Relaxed structures from a DFT study of Si on Mo's site at the 1/2⟨111⟩ 71° mixed dislocation in Mo (Im-3m)

They can include metastable forms and reference structures, such as a clean host or a free molecule. Learned potentials proposed many of the starting structures, and made any amorphous part.

The defect in the dipole's cell (Mo608Si), relaxed in PBEsol with the first 414 atoms held:
609
Lattice="37.2058 0 -0.4518 1.2365 31.0146 0.4354 0 0 8.1315" pbc="T T T"
Mo 36.503 13.11 -0.17
Mo 25.064 1.937 -0.149
Mo 32.927 1.933 -0.083
Mo 28.993 4.07 -0.117
Mo 36.82 4.25 -0.085
Mo 21.181 4.267 -0.144
Mo 25.13 6.333 -0.12
Mo 32.86 6.316 -0.112
Mo 17.371 6.608 -0.111
Mo 28.992 8.49 -0.117
Mo 36.648 8.634 -0.127
Mo 21.357 8.67 -0.1
Mo 32.789 10.741 -0.128
Mo 25.204 10.775 -0.101
Mo 21.506 13.174 -0.055
Mo 13.905 9.036 0.001
Mo 17.725 11.089 -0.047
Mo 14.124 13.567 0.037
Mo 17.855 15.637 0.018
Mo 10.41 11.468 0.111
Mo 10.399 15.875 0.106
Mo 6.924 9.01 0.228
Mo 6.688 13.537 0.182
Mo 2.95 15.581 0.2
Mo 22.271 30.952 0.219
Mo 3.434 6.584 0.337
Mo 3.089 11.046 0.273
Mo 3.693 2.279 0.429
Mo 7.634 4.643 0.438
Mo 38.205 30.953 0.424
Mo 7.77 0.3 0.521
Mo 15.705 0.194 0.643
Mo 11.747 2.535 0.604
Mo 19.779 2.158 0.719
Mo 15.888 4.507 0.737
Mo 11.963 6.821 0.708
Mo 27.685 1.873 0.775
Mo 35.569 2.031 0.842
Mo 31.592 4.093 0.797
Mo 23.794 4.17 0.767
Mo 27.705 6.286 0.785
Mo 35.445 6.386 0.794
Mo 19.969 6.503 0.786
Mo 31.546 8.502 0.784
Mo 23.896 8.584 0.795
Mo 16.336 8.886 0.841
Mo 27.727 10.72 0.792
Mo 35.31 10.815 0.764
Mo 20.198 10.967 0.831
Mo 16.582 13.432 0.902
Mo 5.072 28.987 0.946
Mo 9.275 9.206 1.041
Mo 12.848 11.391 0.952
Mo 9.16 13.642 1.036
Mo 12.898 15.846 0.98
Mo 16.654 17.957 0.961
Mo 9.136 18.08 1.014
Mo 5.331 20.204 1.024
Mo 12.914 20.298 0.997
Mo 16.745 22.435 0.993
Mo 9.094 22.517 1.004
Mo 5.196 24.632 0.994
Mo 12.935 24.733 1.003
Mo 16.847 26.849 1.021
Mo 9.049 26.926 0.991
Mo 12.955 29.146 1.013
Mo 5.542 11.198 1.137
Mo 5.418 15.718 1.07
Mo 6.079 6.699 1.244
Mo 1.978 8.735 1.219
Mo 1.771 13.242 1.159
Mo 2.253 4.361 1.279
Mo 2.436 0.066 1.365
Mo 6.379 2.417 1.367
Mo 10.411 0.344 1.469
Mo 10.405 4.759 1.465
Mo 18.37 0.067 1.57
Mo 22.428 2.039 1.639
Mo 14.434 2.425 1.569
Mo 30.302 1.872 1.702
Mo 26.396 4.1 1.68
Mo 34.199 4.157 1.712
Mo 18.549 4.379 1.656
Mo 30.28 6.28 1.691
Mo 22.553 6.41 1.687
Mo 14.726 6.717 1.691
Mo 26.442 8.519 1.693
Mo 34.1 8.553 1.686
Mo 18.83 8.77 1.719
Mo 30.258 10.707 1.687
Mo 22.694 10.862 1.719
Mo 15.277 11.234 1.798
Mo 19.039 13.299 1.776
Mo 11.562 9.219 1.891
Mo 11.65 13.653 1.893
Mo 7.902 15.827 1.942
Mo 15.384 15.757 1.855
Mo 11.649 18.09 1.903
Mo 15.437 20.244 1.889
Mo 7.852 20.278 1.916
Mo 3.993 22.384 1.915
Mo 11.648 22.529 1.905
Mo 7.78 24.703 1.9
Mo 15.511 24.686 1.909
Mo 3.821 26.769 1.873
Mo 11.648 26.949 1.905
Mo 7.714 29.086 1.871
Mo 15.577 29.082 1.937
Mo 7.973 11.368 1.982
Mo 4.231 13.387 2.03
Mo 4.138 17.908 1.959
Mo 0.83 6.478 2.149
Mo 4.482 8.855 2.097
Mo 0.609 10.919 2.105
Mo 1.02 2.149 2.216
Mo 4.919 4.491 2.198
Mo 8.834 6.815 2.218
Mo 35.532 30.827 2.206
Mo 5.109 0.192 2.293
Mo 9.07 2.532 2.331
Mo 13.05 0.301 2.416
Mo 17.114 2.289 2.507
Mo 13.177 4.653 2.495
Mo 36.503 13.11 2.54
Mo 25.064 1.937 2.562
Mo 32.927 1.933 2.628
Mo 28.993 4.07 2.593
Mo 36.82 4.25 2.625
Mo 21.181 4.267 2.567
Mo 25.13 6.333 2.59
Mo 32.86 6.316 2.599
Mo 17.371 6.608 2.6
Mo 28.992 8.49 2.594
Mo 36.648 8.634 2.584
Mo 21.357 8.67 2.61
Mo 32.789 10.741 2.583
Mo 25.204 10.775 2.61
Mo 13.905 9.036 2.712
Mo 17.725 11.089 2.663
Mo 21.506 13.174 2.656
Mo 14.124 13.567 2.748
Mo 17.855 15.637 2.729
Mo 2.414 28.87 2.735
Mo 10.41 11.467 2.822
Mo 10.399 15.875 2.816
Mo 6.629 18.014 2.839
Mo 14.158 18.044 2.789
Mo 2.826 20.1 2.846
Mo 17.947 20.157 2.78
Mo 10.383 20.311 2.812
Mo 6.541 22.465 2.813
Mo 14.199 22.5 2.805
Mo 2.604 24.541 2.802
Mo 18.088 24.609 2.811
Mo 10.36 24.739 2.807
Mo 6.441 26.862 2.786
Mo 14.244 26.919 2.819
Mo 10.339 29.147 2.796
Mo 6.924 9.01 2.939
Mo 6.688 13.537 2.893
Mo 2.95 15.581 2.911
Mo 18.212 28.98 2.86
Mo 22.271 30.952 2.93
Mo 3.434 6.584 3.047
Mo 3.089 11.046 2.983
Mo 3.693 2.279 3.139
Mo 7.634 4.643 3.148
Mo 38.205 30.953 3.135
Mo 7.77 0.3 3.232
Mo 11.747 2.535 3.315
Mo 15.705 0.194 3.353
Mo 19.779 2.158 3.43
Mo 15.888 4.507 3.448
Mo 11.963 6.821 3.419
Mo 27.685 1.873 3.485
Mo 31.592 4.093 3.508
Mo 23.794 4.17 3.477
Mo 27.705 6.286 3.495
Mo 35.445 6.386 3.505
Mo 19.969 6.503 3.497
Mo 31.546 8.502 3.495
Mo 23.896 8.584 3.505
Mo 27.727 10.72 3.502
Mo 35.31 10.815 3.475
Mo 20.198 10.967 3.542
Mo 35.569 2.031 3.553
Mo 16.336 8.886 3.552
Mo 16.582 13.432 3.612
Mo 12.848 11.391 3.662
Mo 9.16 13.642 3.746
Mo 12.898 15.846 3.691
Mo 16.654 17.957 3.672
Mo 9.136 18.08 3.725
Mo 5.331 20.204 3.735
Mo 12.914 20.298 3.707
Mo 16.745 22.435 3.704
Mo 9.094 22.517 3.714
Mo 5.196 24.632 3.704
Mo 12.935 24.733 3.714
Mo 16.847 26.849 3.732
Mo 9.049 26.926 3.701
Mo 5.072 28.987 3.657
Mo 12.955 29.146 3.724
Mo 9.274 9.205 3.752
Mo 5.542 11.198 3.848
Mo 5.418 15.718 3.78
Mo 1.978 8.735 3.929
Mo 1.771 13.242 3.869
Mo 2.253 4.361 3.99
Mo 6.079 6.699 3.954
Mo 2.436 0.066 4.075
Mo 6.379 2.417 4.078
Mo 10.411 0.344 4.179
Mo 10.405 4.759 4.176
Mo 18.37 0.067 4.28
Mo 22.428 2.039 4.349
Mo 14.434 2.425 4.279
Mo 30.302 1.872 4.413
Mo 26.396 4.1 4.39
Mo 34.199 4.157 4.423
Mo 18.549 4.379 4.367
Mo 30.28 6.28 4.402
Mo 22.553 6.41 4.398
Mo 14.726 6.717 4.402
Mo 26.442 8.519 4.404
Mo 34.1 8.553 4.396
Mo 18.83 8.77 4.429
Mo 30.258 10.707 4.397
Mo 22.694 10.862 4.429
Mo 15.277 11.234 4.509
Mo 19.039 13.299 4.487
Mo 11.562 9.219 4.602
Mo 11.65 13.653 4.603
Mo 15.384 15.757 4.565
Mo 11.649 18.09 4.613
Mo 15.437 20.244 4.6
Mo 7.852 20.278 4.627
Mo 3.993 22.384 4.626
Mo 11.648 22.529 4.616
Mo 7.78 24.703 4.61
Mo 15.511 24.686 4.619
Mo 3.821 26.769 4.584
Mo 11.648 26.949 4.616
Mo 7.714 29.086 4.581
Mo 15.577 29.082 4.647
Mo 7.973 11.368 4.693
Mo 4.231 13.387 4.741
Mo 7.902 15.827 4.653
Mo 4.138 17.908 4.669
Mo 4.482 8.855 4.808
Mo 0.609 10.919 4.816
Mo 1.02 2.149 4.926
Mo 4.919 4.491 4.909
Mo 0.83 6.478 4.86
Mo 8.834 6.815 4.928
Mo 35.532 30.827 4.917
Mo 5.109 0.192 5.004
Mo 9.07 2.532 5.041
Mo 13.05 0.301 5.126
Mo 17.114 2.289 5.218
Mo 13.177 4.653 5.205
Mo 25.064 1.937 5.272
Mo 32.927 1.933 5.338
Mo 28.993 4.07 5.304
Mo 36.82 4.25 5.336
Mo 21.181 4.267 5.277
Mo 25.13 6.333 5.301
Mo 32.86 6.316 5.309
Mo 17.371 6.608 5.31
Mo 28.992 8.49 5.304
Mo 36.648 8.634 5.294
Mo 21.357 8.67 5.321
Mo 32.788 10.741 5.293
Mo 25.204 10.775 5.32
Mo 36.503 13.11 5.251
Mo 13.905 9.036 5.422
Mo 17.725 11.089 5.374
Mo 21.506 13.174 5.366
Mo 17.855 15.637 5.439
Mo 2.414 28.87 5.445
Mo 10.41 11.467 5.532
Mo 14.124 13.567 5.459
Mo 10.399 15.875 5.527
Mo 14.158 18.044 5.5
Mo 17.947 20.157 5.49
Mo 10.383 20.311 5.522
Mo 6.541 22.465 5.524
Mo 14.199 22.5 5.516
Mo 2.604 24.541 5.512
Mo 18.088 24.609 5.522
Mo 10.36 24.739 5.518
Mo 6.441 26.862 5.497
Mo 14.244 26.919 5.529
Mo 10.339 29.147 5.507
Mo 6.924 9.01 5.649
Mo 6.688 13.537 5.603
Mo 2.95 15.581 5.621
Mo 6.629 18.014 5.55
Mo 2.826 20.1 5.556
Mo 18.212 28.98 5.57
Mo 22.271 30.952 5.64
Mo 3.089 11.046 5.694
Mo 3.693 2.279 5.85
Mo 3.434 6.584 5.758
Mo 38.205 30.953 5.845
Mo 7.77 0.3 5.942
Mo 7.634 4.642 5.859
Mo 11.747 2.535 6.025
Mo 15.705 0.194 6.064
Mo 19.779 2.158 6.14
Mo 11.963 6.821 6.129
Mo 27.685 1.873 6.196
Mo 31.592 4.093 6.218
Mo 23.794 4.17 6.188
Mo 15.888 4.507 6.158
Mo 27.705 6.286 6.206
Mo 35.445 6.386 6.215
Mo 19.969 6.503 6.207
Mo 31.546 8.502 6.205
Mo 23.896 8.584 6.216
Mo 27.727 10.72 6.213
Mo 35.31 10.815 6.185
Mo 35.569 2.031 6.263
Mo 16.336 8.886 6.262
Mo 20.198 10.967 6.252
Mo 16.582 13.432 6.323
Mo 12.848 11.39 6.373
Mo 12.898 15.846 6.401
Mo 16.654 17.957 6.382
Mo 9.136 18.08 6.435
Mo 5.331 20.204 6.445
Mo 12.914 20.298 6.418
Mo 16.745 22.435 6.415
Mo 9.094 22.517 6.425
Mo 5.196 24.632 6.415
Mo 12.935 24.733 6.424
Mo 16.847 26.849 6.442
Mo 9.049 26.926 6.412
Mo 5.072 28.987 6.367
Mo 12.955 29.146 6.434
Mo 9.274 9.206 6.463
Mo 9.16 13.642 6.457
Mo 5.418 15.718 6.491
Mo 1.978 8.735 6.64
Mo 5.542 11.198 6.558
Mo 1.771 13.242 6.58
Mo 2.253 4.361 6.7
Mo 6.079 6.699 6.665
Mo 2.436 0.066 6.786
Mo 6.379 2.417 6.789
Mo 10.411 0.344 6.89
Mo 10.405 4.758 6.887
Mo 18.37 0.067 6.991
Mo 14.434 2.425 6.99
Mo 30.302 1.872 7.124
Mo 22.428 2.039 7.06
Mo 26.396 4.1 7.101
Mo 34.199 4.157 7.134
Mo 18.549 4.379 7.078
Mo 30.28 6.28 7.113
Mo 22.553 6.41 7.109
Mo 14.726 6.717 7.113
Mo 26.442 8.519 7.115
Mo 34.1 8.553 7.107
Mo 18.83 8.77 7.14
Mo 30.258 10.707 7.108
Mo 22.694 10.862 7.14
Mo 15.277 11.234 7.22
Mo 19.039 13.299 7.198
Mo 11.562 9.219 7.313
Mo 11.65 13.653 7.314
Mo 15.384 15.757 7.276
Mo 11.649 18.09 7.324
Mo 15.437 20.244 7.311
Mo 7.852 20.278 7.338
Mo 3.993 22.384 7.337
Mo 11.648 22.529 7.327
Mo 7.78 24.703 7.321
Mo 15.511 24.686 7.33
Mo 3.821 26.769 7.295
Mo 11.648 26.949 7.327
Mo 7.714 29.086 7.292
Mo 7.973 11.368 7.404
Mo 7.902 15.827 7.364
Mo 4.138 17.908 7.38
Mo 15.577 29.082 7.358
Mo 4.482 8.855 7.519
Mo 0.609 10.919 7.527
Mo 4.231 13.387 7.452
Mo 1.02 2.149 7.637
Mo 4.919 4.491 7.62
Mo 0.83 6.478 7.571
Mo 8.834 6.815 7.639
Mo 35.532 30.827 7.627
Mo 5.109 0.192 7.715
Mo 13.05 0.301 7.837
Mo 9.07 2.532 7.752
Mo 17.114 2.289 7.929
Mo 13.177 4.653 7.916
Mo 14.158 18.044 8.211
Mo 17.947 20.157 8.201
Mo 10.383 20.311 8.233
Mo 6.541 22.465 8.235
Mo 14.199 22.5 8.227
Mo 2.604 24.541 8.223
Mo 18.088 24.609 8.233
Mo 10.36 24.739 8.229
Mo 6.441 26.862 8.208
Mo 14.244 26.919 8.24
Mo 2.414 28.87 8.156
Mo 10.339 29.147 8.218
Mo 6.629 18.014 8.261
Mo 2.826 20.1 8.267
Mo 18.212 28.98 8.281
Mo 32.736 15.204 -0.157
Mo 28.993 12.93 -0.116
Mo 25.258 15.262 -0.069
Mo 21.601 17.72 0.009
Mo 21.816 22.25 0.064
Mo 25.94 24.294 0.103
Mo 22.103 26.636 0.132
Mo 26.222 28.575 0.227
Mo 30.26 26.255 0.334
Mo 30.23 30.673 0.323
Mo 34.267 28.607 0.425
Mo 35.082 19.838 0.65
Mo 34.57 24.321 0.555
Mo 35.219 15.308 0.717
Mo 31.477 17.386 0.749
Mo 31.296 21.864 0.739
Mo 31.506 12.942 0.773
Mo 23.985 13.058 0.825
Mo 27.742 15.171 0.805
Mo 27.781 19.616 0.824
Mo 20.32 15.509 0.894
Mo 24.057 17.581 0.881
Mo 24.315 22.129 0.934
Mo 20.443 20.053 0.954
Mo 1.454 22.283 1.022
Mo 20.677 24.515 0.999
Mo 1.184 26.657 0.962
Mo 1.66 17.78 1.082
Mo 28.779 24.118 1.079
Mo 24.773 26.499 1.054
Mo 20.867 28.858 1.069
Mo 24.94 30.82 1.149
Mo 28.902 28.468 1.192
Mo 32.871 30.719 1.269
Mo 33.019 26.386 1.363
Mo 36.951 28.742 1.362
Mo 37.543 19.977 1.515
Mo 37.209 24.435 1.453
Mo 37.689 15.441 1.587
Mo 33.945 17.497 1.604
Mo 33.684 22.023 1.56
Mo 26.483 12.973 1.708
Mo 34.012 13.009 1.658
Mo 30.242 15.148 1.68
Mo 26.516 17.446 1.742
Mo 30.21 19.572 1.663
Mo 26.756 21.958 1.746
Mo 22.785 15.38 1.768
Mo 19.135 17.844 1.841
Mo 22.915 19.928 1.829
Mo 19.286 22.35 1.886
Mo 23.286 24.407 1.894
Mo 19.464 26.752 1.931
Mo 27.494 26.339 2.018
Mo 23.538 28.723 1.995
Mo 27.592 30.712 2.087
Mo 31.576 28.488 2.175
Mo 31.811 24.202 2.302
Mo 35.728 26.531 2.304
Mo 36.145 22.169 2.405
Mo 36.402 17.641 2.469
Mo 32.649 19.675 2.509
Mo 28.993 12.931 2.596
Mo 32.736 15.203 2.555
Mo 25.254 15.255 2.643
Mo 28.991 17.363 2.603
Mo 29.057 21.788 2.572
Mo 21.601 17.718 2.72
Mo 25.357 19.772 2.69
Mo 21.815 22.249 2.774
Mo 25.945 24.289 2.807
Mo 22.102 26.636 2.842
Mo 26.219 28.579 2.939
Mo 30.246 26.254 3.041
Mo 30.229 30.673 3.034
Mo 34.264 28.606 3.136
Mo 34.568 24.323 3.263
Mo 35.221 15.307 3.426
Mo 35.08 19.835 3.36
Mo 31.506 12.94 3.482
Mo 23.987 13.061 3.536
Mo 27.74 15.174 3.512
Mo 31.472 17.395 3.453
Mo 27.782 19.612 3.537
Mo 31.329 21.824 3.469
Mo 20.32 15.509 3.603
Mo 24.061 17.582 3.59
Mo 24.316 22.126 3.638
Mo 20.44 20.051 3.663
Mo 1.449 22.282 3.732
Mo 20.677 24.516 3.708
Mo 1.184 26.657 3.673
Mo 1.66 17.779 3.792
Mo 28.727 24.19 3.829
Mo 24.777 26.495 3.765
Mo 20.867 28.858 3.78
Mo 28.901 28.476 3.904
Mo 24.941 30.818 3.859
Mo 32.872 30.722 3.979
Mo 33.015 26.381 4.068
Mo 36.951 28.742 4.071
Mo 37.545 19.976 4.227
Mo 37.207 24.435 4.165
Mo 37.689 15.441 4.298
Mo 33.941 17.497 4.315
Mo 33.675 22.025 4.278
Mo 26.484 12.971 4.421
Mo 34.011 13.01 4.369
Mo 30.243 15.15 4.393
Mo 30.22 19.555 4.383
Mo 22.783 15.379 4.48
Mo 26.52 17.453 4.46
Mo 22.916 19.93 4.54
Mo 26.719 21.958 4.464
Mo 19.135 17.845 4.553
Mo 19.289 22.349 4.598
Mo 23.284 24.407 4.605
Mo 19.464 26.751 4.642
Mo 27.501 26.335 4.739
Mo 23.536 28.723 4.705
Mo 27.594 30.712 4.798
Mo 31.573 28.487 4.883
Mo 31.823 24.208 5.011
Mo 35.729 26.533 5.015
Mo 36.144 22.167 5.114
Mo 36.402 17.64 5.178
Mo 32.647 19.673 5.228
Mo 28.992 12.93 5.305
Mo 32.739 15.198 5.263
Mo 28.99 17.36 5.31
Mo 29.034 21.769 5.303
Mo 25.256 15.259 5.351
Mo 21.601 17.719 5.429
Mo 25.357 19.775 5.402
Mo 21.809 22.249 5.482
Mo 25.947 24.282 5.524
Mo 22.102 26.635 5.552
Mo 26.222 28.576 5.648
Mo 30.231 30.673 5.745
Mo 30.253 26.254 5.762
Mo 34.265 28.606 5.844
Mo 34.571 24.325 5.972
Mo 35.219 15.309 6.138
Mo 35.081 19.835 6.07
Mo 31.506 12.941 6.194
Mo 23.986 13.062 6.247
Mo 27.743 15.171 6.225
Mo 31.473 17.387 6.171
Mo 31.284 21.848 6.205
Mo 20.319 15.509 6.315
Mo 24.057 17.583 6.302
Mo 27.791 19.629 6.26
Mo 20.442 20.052 6.375
Mo 24.303 22.126 6.355
Mo 1.45 22.284 6.444
Mo 20.677 24.515 6.42
Mo 1.184 26.657 6.383
Mo 1.66 17.779 6.503
Mo 24.775 26.497 6.475
Mo 20.866 28.858 6.49
Mo 28.754 24.113 6.558
Mo 28.901 28.472 6.616
Mo 24.941 30.817 6.571
Mo 32.871 30.721 6.69
Mo 33.026 26.39 6.776
Mo 36.951 28.742 6.782
Mo 37.542 19.978 6.937
Mo 37.207 24.433 6.875
Mo 37.688 15.441 7.008
Mo 33.943 17.498 7.025
Mo 33.672 22.027 6.978
Mo 26.483 12.974 7.13
Mo 34.013 13.007 7.08
Mo 30.243 15.147 7.101
Mo 30.218 19.556 7.101
Mo 22.784 15.379 7.189
Mo 26.514 17.443 7.164
Mo 22.913 19.93 7.25
Mo 26.734 21.966 7.187
Mo 19.135 17.845 7.263
Mo 19.283 22.349 7.308
Mo 23.281 24.406 7.315
Mo 27.5 26.328 7.442
Mo 19.464 26.751 7.352
Mo 23.537 28.723 7.415
Mo 27.594 30.711 7.508
Mo 31.575 28.487 7.596
Mo 31.869 24.227 7.717
Mo 35.729 26.533 7.725
Mo 36.139 22.168 7.823
Mo 36.402 17.641 7.889
Mo 32.651 19.675 7.939
Mo 28.989 17.359 8.022
Si 29.031 21.74 7.989
Mo 25.354 19.775 8.109
